Relaxed structures: P21/c Co2Al9(101) on P63/mmc Ti2AlC(0001)

1 cell of Co2Al9(101) on 8 of Ti2AlC(0001), with [010] along [11-20]; the film is strained by −1.8% and −2.8% in the plane and +1.9% along its normal. The learned potential PET-MAD placed the film on the substrate, for up to three pairs of terminations. DFT then relaxed up to 6 Å on each side of the interface, with the rest of the substrate held and the rest of the film rigid, and the same atoms of each slab alone.

The interface (61 Al, 16 C, 10 Co and 32 Ti atoms), relaxed in r2SCAN+rVV10:
119
Lattice="6.104 0 0 0 10.5724 0 0 0 38.4" pbc="T T F"
Al 0.006 1.76 6.843
Al 3.058 1.76 6.843
Al 1.532 4.403 6.843
Al 4.584 4.403 6.843
Al 0.006 7.046 6.843
Al 3.058 7.046 6.843
Al 1.532 9.689 6.843
Al 4.584 9.689 6.843
Ti 1.527 0.881 9.075
Ti 4.579 0.881 9.075
Ti 0.001 3.524 9.075
Ti 3.053 3.524 9.075
Ti 1.527 6.167 9.075
Ti 4.579 6.167 9.075
Ti 0.001 8.81 9.075
Ti 3.053 8.81 9.075
C 0.001 -0.001 10.239
C 3.053 -0.001 10.239
C 1.527 2.642 10.239
C 4.579 2.642 10.239
C 0.001 5.286 10.239
C 3.053 5.286 10.239
C 1.527 7.929 10.239
C 4.579 7.929 10.239
Ti 0.001 1.762 11.385
Ti 3.053 1.762 11.385
Ti 1.527 4.405 11.385
Ti 4.579 4.405 11.385
Ti 0.001 7.048 11.385
Ti 3.053 7.048 11.385
Ti 1.527 9.691 11.385
Ti 4.579 9.691 11.385
Al 1.526 0.881 13.634
Al 4.578 0.881 13.634
Al 0 3.524 13.634
Al 3.052 3.524 13.634
Al 1.526 6.167 13.634
Al 4.578 6.167 13.634
Al 0 8.81 13.634
Al 3.052 8.81 13.634
Ti 3.057 1.763 15.91
Ti 6.1 1.772 15.935
Ti 1.493 4.399 15.875
Ti 4.6 4.405 15.894
Ti 3.057 7.081 15.881
Ti 6.092 7.05 15.9
Ti 1.53 9.707 15.907
Ti 4.576 9.708 15.919
C 3.046 5.311 16.962
C 4.574 7.944 17.042
C 1.528 7.956 17.019
C 3.064 0.003 17.065
C 6.09 0.018 17.067
C 1.51 2.648 17.054
C 4.604 2.654 17.088
C 6.086 5.288 17.06
Ti 3.044 3.579 18.099
Ti 1.527 6.168 18.142
Ti 1.539 0.839 18.195
Ti 4.528 6.19 18.21
Ti 0.004 8.822 18.184
Ti 3.059 8.817 18.242
Ti 4.55 0.919 18.264
Ti 0.032 3.566 18.333
Co 1.838 4.775 20.073
Al 2.351 2.394 20.275
Al 4.127 4.459 20.428
Al 0.109 0.894 20.537
Al 0.051 6.215 20.5
Al 2.866 6.88 20.46
Al 1.401 9.126 20.476
Al 4.902 8.518 20.611
Al 3.495 0.125 20.932
Co 4.499 2.273 21.305
Al 0.33 3.55 21.457
Co 3.073 8.613 22.165
Al 2.116 5.165 22.412
Al 0.94 7.613 22.742
Al 2.757 2.078 22.887
Al 4.354 6.721 22.854
Al 1.508 10.207 23.062
Al 4.46 4.081 23.163
Al 5.535 1.353 23.264
Al 4.968 9.331 23.53
Co 0.152 5.612 23.752
Al 0.83 3.492 24.232
Co 1.506 1.369 24.732
Al 2.765 8.344 24.666
Al 3.63 0.402 25.092
Al 2.125 5.681 25.109
Al 0.102 7.437 25.408
Al 3.154 3.014 25.479
Al 5.155 4.755 25.765
Al 0.583 10.038 25.79
Al 5.747 2.037 26.095
Co 4.556 9.072 26.13
Al 3.843 6.946 26.628
Co 3.162 4.799 27.118
Al 1.97 1.214 27.2
Al 1.037 3.816 27.514
Al 2.501 9.106 27.531
Al 4.559 0.256 27.788
Al 1.494 6.421 27.851
Al 4.129 2.881 28.122
Al 5.653 8.264 28.057
Al 5.059 5.539 28.508
Co 0.127 1.89 28.641
Al 0.731 10.372 29.329
Co 1.431 8.24 29.519
Al 2.779 4.616 29.612
Al 2.213 1.971 29.912
Al 3.393 7.158 29.991
Al 0.073 3.72 30.191
Al 3.21 9.757 30.164
Al 4.793 1.253 30.442
Al 0.807 6.219 30.577
Al 5.512 8.393 30.803
Co 4.711 5.458 30.878
Al 3.879 3.425 31.678

The strained slab of P21/c Co2Al9(101) alone (45 Al and 10 Co atoms), relaxed in r2SCAN+rVV10:
55
Lattice="6.104 0 0 0 10.5724 0 0 0 25.6" pbc="T T F"
Al 2.485 2.408 6.997
Co 1.819 4.86 6.96
Al 4.071 4.422 7.245
Al 1.522 9.138 7.428
Al 2.945 6.834 7.525
Al 0.181 0.803 7.654
Al 0.008 6.097 7.875
Al 0.345 3.409 8.005
Al 5.179 8.574 8.056
Al 3.638 0.201 8.312
Co 4.492 2.289 8.308
Co 3.125 8.666 9.136
Al 2.046 4.989 9.303
Al 2.612 2.244 9.778
Al 1.061 7.635 9.764
Al 4.535 4.106 9.966
Al 1.483 10.278 10.02
Al 4.116 6.711 10.141
Al 5.479 1.417 10.308
Al 4.969 9.355 10.626
Co 0.101 5.709 10.677
Al 0.782 3.564 11.158
Co 1.477 1.443 11.699
Al 2.689 8.47 11.701
Al 2.126 5.744 12.002
Al 3.593 0.489 12.076
Al 3.133 3.074 12.427
Al 0.081 7.497 12.357
Al 5.134 4.815 12.713
Al 0.562 10.097 12.739
Al 5.726 2.096 13.044
Co 4.535 9.131 13.078
Al 3.822 7.006 13.577
Al 1.949 1.274 14.149
Co 3.141 4.859 14.067
Al 1.016 3.876 14.462
Al 2.479 9.166 14.48
Al 4.538 0.316 14.737
Al 1.472 6.48 14.799
Al 5.632 8.323 15.005
Al 4.108 2.941 15.07
Al 5.038 5.598 15.457
Co 0.105 1.95 15.59
Al 0.71 10.431 16.278
Co 1.41 8.299 16.468
Al 2.758 4.675 16.561
Al 2.192 2.031 16.861
Al 3.372 7.217 16.939
Al 0.052 3.78 17.139
Al 3.189 9.816 17.112
Al 4.772 1.313 17.391
Al 0.786 6.279 17.526
Co 4.69 5.518 17.827
Al 5.491 8.453 17.752
Al 3.858 3.484 18.626

The interface (61 Al, 16 C, 10 Co and 32 Ti atoms), relaxed in r2SCAN+rVV10:
119
Lattice="6.104 0 0 0 10.5724 0 0 0 38.4" pbc="T T F"
Al 0.006 1.76 7.087
Al 3.058 1.76 7.087
Al 1.532 4.403 7.087
Al 4.584 4.403 7.087
Al 0.006 7.046 7.087
Al 3.058 7.046 7.087
Al 1.532 9.689 7.087
Al 4.584 9.689 7.087
Ti 1.527 0.881 9.319
Ti 4.579 0.881 9.319
Ti 0.001 3.524 9.319
Ti 3.053 3.524 9.319
Ti 1.527 6.167 9.319
Ti 4.579 6.167 9.319
Ti 0.001 8.81 9.319
Ti 3.053 8.81 9.319
C 0.001 -0.001 10.483
C 3.053 -0.001 10.483
C 1.527 2.642 10.483
C 4.579 2.642 10.483
C 0.001 5.286 10.483
C 3.053 5.286 10.483
C 1.527 7.929 10.483
C 4.579 7.929 10.483
Ti 0.001 1.762 11.629
Ti 3.053 1.762 11.629
Ti 1.527 4.405 11.629
Ti 4.579 4.405 11.629
Ti 0.001 7.048 11.629
Ti 3.053 7.048 11.629
Ti 1.527 9.691 11.629
Ti 4.579 9.691 11.629
Al 1.526 0.881 13.878
Al 4.578 0.881 13.878
Al 0 3.524 13.878
Al 3.052 3.524 13.878
Al 1.526 6.167 13.878
Al 4.578 6.167 13.878
Al 0 8.81 13.878
Al 3.052 8.81 13.878
Ti 3.051 1.772 16.107
Ti 6.103 1.768 16.091
Ti 1.542 9.666 16.123
Ti 4.577 9.678 16.124
Ti 1.531 4.419 16.17
Ti 4.572 4.419 16.157
Ti 0.015 7.042 16.193
Ti 3.05 7.048 16.198
C 3.067 0.017 17.247
C 4.561 2.651 17.231
C 0.008 10.57 17.216
C 1.526 2.642 17.257
C 0.011 5.279 17.329
C 3.049 5.281 17.338
C 4.574 7.931 17.333
C 1.547 7.93 17.354
Ti 1.512 0.873 18.34
Ti 4.625 0.905 18.377
Ti 6.079 3.464 18.412
Ti 0.003 8.848 18.413
Ti 3.033 3.492 18.499
Ti 4.59 6.14 18.469
Ti 3.074 8.903 18.48
Ti 1.553 6.154 18.572
Al 3.08 1.334 20.457
Co 4.599 3.239 20.46
Al 5.95 7.154 20.593
Al 1.356 9.878 20.634
Al 0.537 4.544 20.745
Al 4.78 9.769 20.837
Al 0.224 1.693 20.945
Al 3.563 5.268 20.862
Al 3.012 7.679 20.937
Al 2.656 3.211 22.027
Co 1.571 6.153 22.064
Al 0.876 8.32 22.677
Al 5.11 3.514 22.848
Co 0.111 10.476 22.768
Al 4.1 1.004 23.019
Al 5.495 6.208 23.125
Al 4.56 8.948 23.627
Al 1.067 1.859 23.75
Al 1.397 4.511 23.814
Al 2.664 7.089 23.946
Al 2.057 9.97 24.212
Co 3.194 2.816 24.374
Al 3.938 4.931 24.774
Al 5.791 0.136 25.264
Co 4.626 7.083 25.256
Al 0.628 8.107 25.62
Al 5.22 2.8 25.687
Al 3.217 1.058 25.984
Al 0.164 5.481 26.054
Al 2.181 3.731 26.346
Al 3.68 9.032 26.3
Al 2.77 6.441 26.675
Co 1.561 9.996 26.695
Al 0.859 1.543 27.222
Co 0.196 3.688 27.713
Al 5.041 7.32 27.765
Al 5.583 9.953 28.086
Al 4.2 4.693 28.207
Al 1.568 8.251 28.348
Al 4.618 2.093 28.401
Al 2.707 0.22 28.589
Al 1.121 5.619 28.626
Al 2.134 2.978 29.074
Co 3.189 6.625 29.238
Co 4.554 0.264 30.07
Al 3.721 8.729 30.054
Al 0.412 1.385 30.347
Al 5.237 6.533 30.369
Al 0.04 4.051 30.47
Al 0.255 9.326 30.703
Al 3.059 4.792 30.84
Al 1.617 7.092 30.958
Al 4.128 2.373 31.135
Al 2.526 0.361 31.354
Co 1.881 2.828 31.422

The strained slab of P21/c Co2Al9(101) alone (45 Al and 10 Co atoms), relaxed in r2SCAN+rVV10:
55
Lattice="6.104 0 0 0 10.5724 0 0 0 25.6" pbc="T T F"
Al 3.973 1.505 6.944
Co 4.816 3.523 7.788
Al 5.614 6.388 7.772
Al 0.931 4.253 8.066
Al 4.801 9.866 8.181
Al 0.158 1.784 8.434
Al 3.325 7.765 8.498
Al 3.5 5.208 8.688
Al 2.299 0.037 8.752
Al 2.885 2.669 9.028
Co 1.521 6.279 9.13
Al 0.795 8.401 9.22
Co 0.208 10.49 9.952
Al 5.148 3.575 10.149
Al 4.226 0.935 10.523
Al 5.682 6.311 10.525
Al 1.574 4.465 10.768
Al 4.645 8.858 10.832
Al 1.103 1.863 11.116
Al 2.547 7.135 11.128
Al 2.035 9.809 11.408
Co 3.231 2.84 11.554
Al 3.932 4.99 11.99
Al 5.818 0.081 12.541
Co 4.631 7.104 12.523
Al 5.237 2.804 12.894
Al 0.633 8.08 12.885
Al 3.234 1.063 13.19
Al 0.182 5.486 13.261
Al 3.697 9.037 13.507
Al 2.198 3.735 13.553
Al 2.787 6.445 13.882
Co 1.578 10 13.902
Al 0.876 1.548 14.429
Co 0.213 3.692 14.919
Al 5.058 7.324 14.972
Al 5.6 9.958 15.293
Al 4.218 4.697 15.414
Al 4.636 2.098 15.607
Al 1.585 8.256 15.555
Al 2.724 0.225 15.796
Al 1.138 5.623 15.833
Al 2.151 2.982 16.28
Co 3.207 6.629 16.445
Co 4.572 0.268 17.276
Al 3.738 8.734 17.261
Al 0.429 1.389 17.553
Al 5.254 6.538 17.576
Al 0.057 4.055 17.676
Al 0.272 9.331 17.91
Al 3.077 4.796 18.047
Al 1.634 7.097 18.164
Al 4.145 2.377 18.342
Al 2.543 0.366 18.561
Co 1.898 2.833 18.628

The interface (61 Al, 16 C, 10 Co and 32 Ti atoms), relaxed in r2SCAN+rVV10:
119
Lattice="6.104 0 0 0 10.5724 0 0 0 38.4" pbc="T T F"
Al 0.006 1.76 7.095
Al 3.058 1.76 7.095
Al 1.532 4.403 7.095
Al 4.584 4.403 7.095
Al 0.006 7.046 7.095
Al 3.058 7.046 7.095
Al 1.532 9.689 7.095
Al 4.584 9.689 7.095
Ti 1.527 0.881 9.328
Ti 4.579 0.881 9.328
Ti 0.001 3.524 9.328
Ti 3.053 3.524 9.328
Ti 1.527 6.167 9.328
Ti 4.579 6.167 9.328
Ti 0.001 8.81 9.328
Ti 3.053 8.81 9.328
C 0.001 -0.001 10.491
C 3.053 -0.001 10.491
C 1.527 2.642 10.491
C 4.579 2.642 10.491
C 0.001 5.286 10.491
C 3.053 5.286 10.491
C 1.527 7.929 10.491
C 4.579 7.929 10.491
Ti 0.001 1.762 11.637
Ti 3.053 1.762 11.637
Ti 1.527 4.405 11.637
Ti 4.579 4.405 11.637
Ti 0.001 7.048 11.637
Ti 3.053 7.048 11.637
Ti 1.527 9.691 11.637
Ti 4.579 9.691 11.637
Al 1.526 0.881 13.886
Al 4.578 0.881 13.886
Al 0 3.524 13.886
Al 3.052 3.524 13.886
Al 1.526 6.167 13.886
Al 4.578 6.167 13.886
Al 0 8.81 13.886
Al 3.052 8.81 13.886
Ti 1.525 4.404 16.13
Ti 3.08 7.052 16.139
Ti 6.096 7.066 16.13
Ti 3.049 1.754 16.17
Ti 6.085 1.755 16.161
Ti 4.558 4.401 16.162
Ti 1.542 9.723 16.154
Ti 4.588 9.706 16.168
C 6.087 5.298 17.248
C 3.059 0.019 17.336
C 6.103 0.016 17.324
C 1.517 2.65 17.27
C 4.54 2.625 17.335
C 3.06 5.287 17.298
C 1.547 7.944 17.252
C 4.601 7.939 17.306
Ti 1.503 6.174 18.341
Ti 6.076 3.514 18.394
Ti 0.072 8.812 18.445
Ti 3.068 8.826 18.433
Ti 1.502 0.907 18.497
Ti 4.579 0.866 18.521
Ti 3.001 3.517 18.471
Ti 4.591 6.209 18.495
Co 0.848 2.84 20.47
Al 0.284 5.143 20.484
Al 2.688 6.992 20.46
Al 2.929 1.764 20.735
Al 4.838 8.916 20.742
Al 1.609 9.608 20.662
Co 0.482 7.405 20.871
Al 5.814 0.876 21.178
Al 2.617 4.372 21.216
Al 4.996 3.403 21.744
Al 4.646 6.314 21.867
Co 3.662 10.493 21.914
Al 2.947 8.421 22.662
Co 2.359 6.221 22.798
Al 1.156 2.581 22.878
Al 1.628 10.568 23.218
Al 0.352 5.098 23.328
Al 0.507 7.802 23.393
Al 3.724 1.711 23.484
Al 3.251 4.297 23.923
Al 4.742 9.703 23.9
Co 5.361 3.303 24.344
Al 4.172 6.854 24.351
Al 6.078 1.193 24.817
Co 0.653 9.581 25.216
Al 1.804 6.121 25.313
Al 2.795 8.639 25.647
Al 1.259 3.346 25.677
Al 2.307 0.665 26.044
Al 5.359 5.088 25.973
Al 4.306 2.417 26.308
Al 5.827 7.682 26.314
Co 3.709 6.717 26.716
Al 4.891 10.259 26.655
Al 2.987 4.596 27.154
Co 2.301 2.462 27.674
Al 1.117 9.426 27.73
Al 0.2 1.465 28.063
Al 1.645 6.736 28.094
Al 0.658 4.084 28.437
Al 3.708 8.48 28.359
Al 3.288 0.563 28.675
Al 4.749 5.864 28.702
Al 4.192 3.147 29.001
Co 5.38 10.12 29.169
Al 6.012 8.026 29.799
Co 0.605 5.89 30.127
Al 1.936 2.245 30.233
Al 1.385 10.208 30.357
Al 2.66 4.793 30.521
Al 5.266 1.359 30.729
Al 2.351 7.428 30.75
Al 3.941 9.507 30.987
Al 5.919 3.881 31.062
Al 4.713 6.317 31.406

The strained slab of P21/c Co2Al9(101) alone (45 Al and 10 Co atoms), relaxed in r2SCAN+rVV10:
55
Lattice="6.104 0 0 0 10.5724 0 0 0 25.6" pbc="T T F"
Al 2.45 6.933 7.101
Al 0.345 5.213 7.242
Co 0.805 2.951 7.597
Al 1.637 9.57 7.686
Al 2.628 1.588 7.864
Al 5.186 8.941 8.118
Al 2.564 4.363 8.235
Al 5.783 0.923 8.264
Co 0.578 7.251 8.429
Al 4.469 6.308 8.552
Al 4.975 3.454 8.749
Co 3.675 10.455 8.964
Al 2.944 8.333 9.476
Al 1.157 2.683 9.933
Co 2.415 6.201 9.909
Al 0.296 5.275 10.194
Al 1.701 10.549 10.31
Al 3.739 1.736 10.518
Al 0.642 7.878 10.712
Al 3.305 4.312 10.932
Al 4.722 9.672 10.969
Co 5.409 3.38 11.34
Al 4.206 6.891 11.32
Al 6.075 1.236 11.821
Al 1.866 6.089 12.341
Co 0.68 9.676 12.329
Al 1.282 3.391 12.718
Al 2.817 8.684 12.688
Al 5.382 5.133 13.015
Al 2.33 0.71 13.085
Al 4.329 2.462 13.349
Al 5.85 7.727 13.355
Al 4.914 10.304 13.696
Co 3.732 6.762 13.757
Al 3.01 4.641 14.195
Co 2.324 2.507 14.715
Al 1.139 9.471 14.771
Al 0.223 1.51 15.104
Al 1.668 6.781 15.136
Al 3.73 8.525 15.4
Al 0.681 4.129 15.478
Al 3.311 0.608 15.717
Al 4.771 5.909 15.743
Al 4.215 3.192 16.042
Co 5.403 10.165 16.211
Al 6.035 8.071 16.84
Co 0.627 5.935 17.168
Al 1.959 2.29 17.275
Al 1.408 10.253 17.399
Al 2.683 4.838 17.562
Al 5.289 1.404 17.77
Al 2.374 7.473 17.791
Al 3.964 9.552 18.028
Al 5.942 3.926 18.103
Al 4.736 6.362 18.447
